Relaxed surfaces of ScWTa2C4 (P4/mmm)

Miller indices refer to the conventional cell with roughly a = 4.5 Å, c = 4.5 Å. A slab's termination, or an adsorbate's site, needn't be the most stable one. Unless it was free, the lattice is the bulk crystal's, which may come from another functional.

A (001) slab (12 C, 3 Sc, 6 Ta and 3 W atoms), relaxed in r2SCAN with the first 8 atoms held:
24
Lattice="4.4446 0 0 0 4.4446 0 0 0 26.058" pbc="T T F"
C 0 0 11.913
Ta 2.222 0 11.913
Ta 0 2.222 11.913
C 2.222 2.222 11.913
Sc 0 0 14.145
C 2.222 0 14.145
C 0 2.222 14.145
W 2.222 2.222 14.145
C 0 0 7.415
C 2.222 2.222 7.361
Ta 2.222 0 7.588
Ta 0 2.222 7.588
C 2.222 0 9.645
C 0 2.222 9.645
Sc 0 0 9.718
W 2.222 2.222 9.727
C 0 0 16.399
Ta 2.222 0 16.356
Ta 0 2.222 16.356
C 2.222 2.222 16.359
W 2.222 2.222 18.376
C 2.222 0 18.596
C 0 2.222 18.596
Sc 0 0 18.722

A (100) slab (12 C, 3 Sc, 6 Ta and 3 W atoms), relaxed in r2SCAN with the first 8 atoms held:
24
Lattice="4.4446 0 0 0 4.4632 0 0 0 26.0116" pbc="T T F"
Sc 0 0 11.895
C 2.222 0 11.895
C 0 2.232 11.895
Ta 2.222 2.232 11.895
C 0 0 14.117
W 2.222 0 14.117
Ta 0 2.232 14.117
C 2.222 2.232 14.117
Sc 0 0 7.35
C 2.222 0 7.458
C 0 2.232 7.454
Ta 2.222 2.232 7.615
C 0 0 9.645
W 2.222 0 9.679
Ta 0 2.232 9.673
C 2.222 2.232 9.67
Sc 0 0 16.3
C 2.222 0 16.348
Ta 2.222 2.232 16.314
C 0 2.232 16.361
W 2.222 0 18.357
Ta 0 2.232 18.428
C 0 0 18.612
C 2.222 2.232 18.631
